Relaxed structures from a DFT study of these cases:
- interstitial B in Co (Fm-3m); ferromagnetic
- a neutral Co vacancy in Co (Fm-3m); ferromagnetic
- B trapped at a vacancy in Co (Fm-3m); ferromagnetic
- B migration by the interstitial mechanism in Co (Fm-3m); ferromagnetic

They can include metastable forms, forms that only their symmetry keeps from distorting, and reference structures, such as a clean host or a free molecule. Many lattices were held, and may come from another functional. Learned potentials proposed many of the starting structures, and made any amorphous part.

A supercell (1 B and 108 Co atoms, net moment 180.6 μB), relaxed in RPBE:
109
Lattice="0 -10.6606 0 -10.6606 0 0 0 0 -10.6606" pbc="T T T"
B -8.882 -8.883 -8.885
Co -6.959 -8.884 -8.884
Co -3.553 -8.884 -8.884
Co -0.147 -8.884 -8.883
Co -5.312 -7.089 -8.884
Co -1.794 -7.089 -8.884
Co -8.884 -6.958 -8.884
Co -7.089 -5.312 -8.884
Co -3.553 -5.317 -8.884
Co -0.018 -5.313 -8.884
Co -8.883 -3.552 -8.884
Co -5.316 -3.554 -8.884
Co -1.79 -3.554 -8.884
Co -7.088 -1.794 -8.884
Co -3.553 -1.791 -8.884
Co -0.018 -1.795 -8.884
Co -8.883 -0.147 -8.883
Co -5.311 -0.019 -8.884
Co -1.795 -0.019 -8.883
Co -5.311 -8.884 -7.088
Co -1.794 -8.884 -7.088
Co -7.089 -7.094 -7.091
Co -3.553 -7.104 -7.103
Co -0.015 -7.093 -7.09
Co -8.884 -5.312 -7.089
Co -5.326 -5.327 -7.102
Co -1.78 -5.327 -7.102
Co -7.103 -3.553 -7.104
Co -3.553 -3.554 -7.101
Co -0.004 -3.553 -7.104
Co -8.883 -1.794 -7.088
Co -5.326 -1.781 -7.102
Co -1.78 -1.781 -7.102
Co -7.091 -0.016 -7.092
Co -3.553 -0.004 -7.104
Co -0.017 -0.016 -7.09
Co -8.884 -8.885 -6.959
Co -7.089 -8.884 -5.313
Co -3.553 -8.884 -5.316
Co -0.018 -8.884 -5.313
Co -8.883 -7.09 -5.313
Co -5.326 -7.103 -5.327
Co -1.78 -7.102 -5.326
Co -7.102 -5.327 -5.327
Co -3.553 -5.328 -5.328
Co -0.004 -5.327 -5.327
Co -8.883 -3.554 -5.317
Co -5.328 -3.554 -5.328
Co -1.779 -3.554 -5.328
Co -7.102 -1.781 -5.326
Co -3.553 -1.78 -5.328
Co -0.005 -1.781 -5.327
Co -8.883 -0.019 -5.312
Co -5.326 -0.005 -5.326
Co -1.78 -0.005 -5.327
Co -8.883 -8.884 -3.553
Co -5.316 -8.884 -3.553
Co -1.79 -8.884 -3.554
Co -7.103 -7.104 -3.554
Co -3.553 -7.101 -3.553
Co -0.003 -7.104 -3.553
Co -8.883 -5.317 -3.554
Co -5.327 -5.328 -3.554
Co -1.779 -5.328 -3.553
Co -7.1 -3.554 -3.554
Co -3.553 -3.554 -3.553
Co -0.006 -3.554 -3.554
Co -8.883 -1.791 -3.554
Co -5.327 -1.78 -3.554
Co -1.779 -1.78 -3.553
Co -7.103 -0.004 -3.554
Co -3.553 -0.007 -3.553
Co -0.003 -0.004 -3.553
Co -7.088 -8.884 -1.794
Co -3.553 -8.884 -1.791
Co -0.018 -8.884 -1.795
Co -8.883 -7.089 -1.794
Co -5.326 -7.102 -1.781
Co -1.78 -7.103 -1.781
Co -7.102 -5.327 -1.78
Co -3.553 -5.328 -1.779
Co -0.004 -5.327 -1.781
Co -8.883 -3.554 -1.791
Co -5.327 -3.554 -1.779
Co -1.778 -3.554 -1.779
Co -7.102 -1.781 -1.781
Co -3.553 -1.78 -1.779
Co -0.004 -1.781 -1.781
Co -8.883 -0.019 -1.795
Co -5.326 -0.005 -1.781
Co -1.78 -0.005 -1.78
Co -8.883 -8.885 -0.149
Co -5.313 -8.884 -0.018
Co -1.794 -8.884 -0.018
Co -7.092 -7.093 -0.017
Co -3.552 -7.104 -0.004
Co -0.018 -7.092 -0.015
Co -8.883 -5.313 -0.018
Co -5.326 -5.327 -0.005
Co -1.78 -5.327 -0.005
Co -7.103 -3.553 -0.004
Co -3.553 -3.554 -0.006
Co -0.003 -3.554 -0.004
Co -8.883 -1.795 -0.019
Co -5.326 -1.781 -0.005
Co -1.78 -1.781 -0.005
Co -7.09 -0.016 -0.018
Co -3.552 -0.004 -0.004
Co -0.016 -0.018 -0.018

A supercell (107 Co atoms, net moment 182 μB), relaxed in RPBE:
107
Lattice="0 -10.6606 0 -10.6606 0 0 0 0 -10.6606" pbc="T T T"
Co -7.107 -8.885 -8.884
Co -3.554 -8.885 -8.884
Co -0.001 -8.903 -8.902
Co -8.884 -7.107 -8.884
Co -5.331 -7.111 -8.886
Co -1.777 -7.107 -8.884
Co -7.111 -5.331 -8.886
Co -3.55 -5.331 -8.887
Co 0 -5.331 -8.889
Co -8.884 -3.554 -8.884
Co -5.331 -3.551 -8.887
Co -1.777 -3.554 -8.884
Co -7.107 -1.777 -8.884
Co -3.554 -1.777 -8.884
Co -0.001 -1.759 -8.903
Co -8.903 -0.001 -8.903
Co -5.331 -0.001 -8.889
Co -1.758 -0.001 -8.903
Co -8.884 -8.885 -7.107
Co -5.33 -8.887 -7.111
Co -1.777 -8.885 -7.107
Co -7.108 -7.108 -7.108
Co -3.553 -7.108 -7.108
Co 0 -7.119 -7.118
Co -8.887 -5.331 -7.111
Co -5.331 -5.331 -7.111
Co -1.775 -5.331 -7.111
Co -7.108 -3.554 -7.108
Co -3.553 -3.554 -7.108
Co -0.001 -3.543 -7.118
Co -8.884 -1.777 -7.107
Co -5.33 -1.775 -7.111
Co -1.777 -1.777 -7.107
Co -7.118 -0.001 -7.118
Co -3.543 -0.001 -7.119
Co 0 -0.001 -7.12
Co -7.111 -8.887 -5.331
Co -3.55 -8.887 -5.33
Co 0 -8.889 -5.33
Co -8.887 -7.111 -5.33
Co -5.331 -7.111 -5.33
Co -1.775 -7.111 -5.33
Co -7.111 -5.331 -5.33
Co -3.55 -5.331 -5.33
Co 0 -5.331 -5.33
Co -8.887 -3.551 -5.33
Co -5.331 -3.551 -5.33
Co -1.774 -3.55 -5.33
Co -7.111 -1.775 -5.33
Co -3.55 -1.775 -5.33
Co 0 -1.773 -5.33
Co -8.889 -0.001 -5.33
Co -5.33 -0.001 -5.33
Co -1.772 -0.001 -5.33
Co -8.884 -8.885 -3.554
Co -5.331 -8.887 -3.55
Co -1.777 -8.885 -3.554
Co -7.108 -7.108 -3.553
Co -3.553 -7.108 -3.553
Co -8.887 -5.331 -3.55
Co -5.331 -5.331 -3.55
Co -1.774 -5.331 -3.55
Co -7.108 -3.553 -3.553
Co -3.553 -3.554 -3.553
Co -8.885 -1.777 -3.554
Co -5.331 -1.775 -3.55
Co -1.777 -1.777 -3.554
Co 0 -7.119 -3.543
Co 0 -3.543 -3.543
Co -7.118 -0.001 -3.543
Co -3.543 -0.001 -3.543
Co 0 -0.001 -3.542
Co -7.107 -8.884 -1.777
Co -3.554 -8.885 -1.777
Co 0 -8.903 -1.759
Co -8.884 -7.107 -1.777
Co -5.331 -7.111 -1.774
Co -1.777 -7.107 -1.777
Co -7.111 -5.331 -1.774
Co -3.55 -5.331 -1.774
Co 0 -5.331 -1.772
Co -8.885 -3.554 -1.777
Co -5.331 -3.55 -1.774
Co -1.777 -3.555 -1.777
Co -7.107 -1.777 -1.777
Co -3.554 -1.777 -1.777
Co -0.001 -1.759 -1.758
Co -8.903 0 -1.758
Co -5.331 -0.001 -1.772
Co -1.758 -0.001 -1.758
Co -8.903 -8.903 0
Co -5.331 -8.889 0
Co -1.758 -8.903 0
Co -7.118 -7.118 0
Co -3.543 -7.119 0
Co 0 -7.12 0
Co -8.889 -5.331 0
Co -5.331 -5.331 0
Co -1.772 -5.331 0
Co -7.119 -3.543 0
Co -3.543 -3.543 0
Co 0 -3.542 0
Co -8.903 -1.759 0
Co -5.331 -1.773 0
Co -1.758 -1.759 -0.001
Co -7.12 0 0
Co -3.542 -0.001 0

A supercell (1 B and 107 Co atoms, net moment 180.1 μB), relaxed in RPBE:
108
Lattice="0 -10.6606 0 -10.6606 0 0 0 0 -10.6606" pbc="T T T"
B -0.042 -10.656 -10.658
Co -7.116 -8.888 -8.888
Co -3.553 -8.889 -8.888
Co -0.005 -8.926 -8.924
Co -8.893 -7.113 -8.888
Co -5.335 -7.112 -8.888
Co -1.778 -7.112 -8.887
Co -7.116 -5.331 -8.888
Co -3.554 -5.331 -8.888
Co -0.005 -5.331 -8.884
Co -8.893 -3.55 -8.888
Co -5.335 -3.55 -8.888
Co -1.778 -3.55 -8.888
Co -7.116 -1.774 -8.888
Co -3.553 -1.774 -8.888
Co -0.005 -1.737 -8.924
Co -8.931 -0.001 -8.925
Co -5.335 -0.001 -8.884
Co -1.74 -0.001 -8.922
Co -8.893 -8.889 -7.112
Co -5.335 -8.889 -7.112
Co -1.778 -8.888 -7.111
Co -7.114 -7.11 -7.109
Co -3.556 -7.11 -7.109
Co -0.005 -7.125 -7.124
Co -8.893 -5.331 -7.112
Co -5.335 -5.331 -7.111
Co -1.777 -5.331 -7.112
Co -7.114 -3.552 -7.109
Co -3.556 -3.552 -7.109
Co -0.005 -3.537 -7.125
Co -8.893 -1.774 -7.112
Co -5.335 -1.774 -7.112
Co -1.778 -1.774 -7.111
Co -7.129 -0.001 -7.124
Co -3.541 -0.001 -7.125
Co -0.004 -0.001 -7.094
Co -7.116 -8.889 -5.33
Co -3.554 -8.889 -5.33
Co -0.005 -8.884 -5.33
Co -8.893 -7.113 -5.33
Co -5.335 -7.112 -5.33
Co -1.777 -7.112 -5.33
Co -7.116 -5.331 -5.33
Co -3.554 -5.331 -5.33
Co -0.004 -5.331 -5.33
Co -5.335 -3.551 -5.33
Co -8.893 -3.55 -5.33
Co -1.777 -3.55 -5.33
Co -7.116 -1.774 -5.33
Co -3.554 -1.774 -5.33
Co -0.005 -1.778 -5.33
Co -8.888 -0.001 -5.33
Co -5.335 -0.001 -5.33
Co -1.782 -0.001 -5.33
Co -7.114 -7.11 -3.551
Co -3.556 -7.11 -3.551
Co -7.114 -3.552 -3.551
Co -3.556 -3.552 -3.551
Co -0.005 -0.001 -3.566
Co -8.892 -8.889 -3.549
Co -5.335 -8.889 -3.549
Co -1.778 -8.888 -3.55
Co -0.005 -7.125 -3.536
Co -8.893 -5.331 -3.549
Co -5.335 -5.331 -3.55
Co -1.777 -5.331 -3.549
Co -0.005 -3.537 -3.536
Co -8.892 -1.774 -3.549
Co -5.335 -1.774 -3.549
Co -1.778 -1.774 -3.55
Co -7.129 -0.001 -3.536
Co -3.541 -0.001 -3.536
Co -7.116 -8.888 -1.773
Co -3.553 -8.889 -1.773
Co -8.893 -7.113 -1.773
Co -5.335 -7.112 -1.773
Co -1.778 -7.112 -1.773
Co -7.116 -5.331 -1.773
Co -3.554 -5.331 -1.773
Co -0.005 -5.331 -1.777
Co -8.893 -3.55 -1.773
Co -5.335 -3.55 -1.773
Co -1.777 -3.55 -1.773
Co -7.116 -1.774 -1.773
Co -3.553 -1.774 -1.772
Co -5.335 -0.001 -1.777
Co -0.004 -8.926 -1.737
Co -0.005 -1.736 -1.736
Co -8.931 -0.001 -1.736
Co -1.74 -0.001 -1.738
Co -8.931 -8.925 0
Co -5.335 -8.885 0
Co -1.739 -8.927 0
Co -7.129 -7.125 0
Co -3.54 -7.126 0
Co -0.005 -7.095 0
Co -8.889 -5.331 0
Co -5.335 -5.331 0
Co -1.782 -5.331 0
Co -0.005 -3.567 0
Co -7.129 -3.537 0
Co -3.54 -3.536 0
Co -5.335 -1.777 0
Co -8.931 -1.737 0
Co -1.738 -1.736 0
Co -7.101 -0.001 0
Co -3.571 -0.001 0
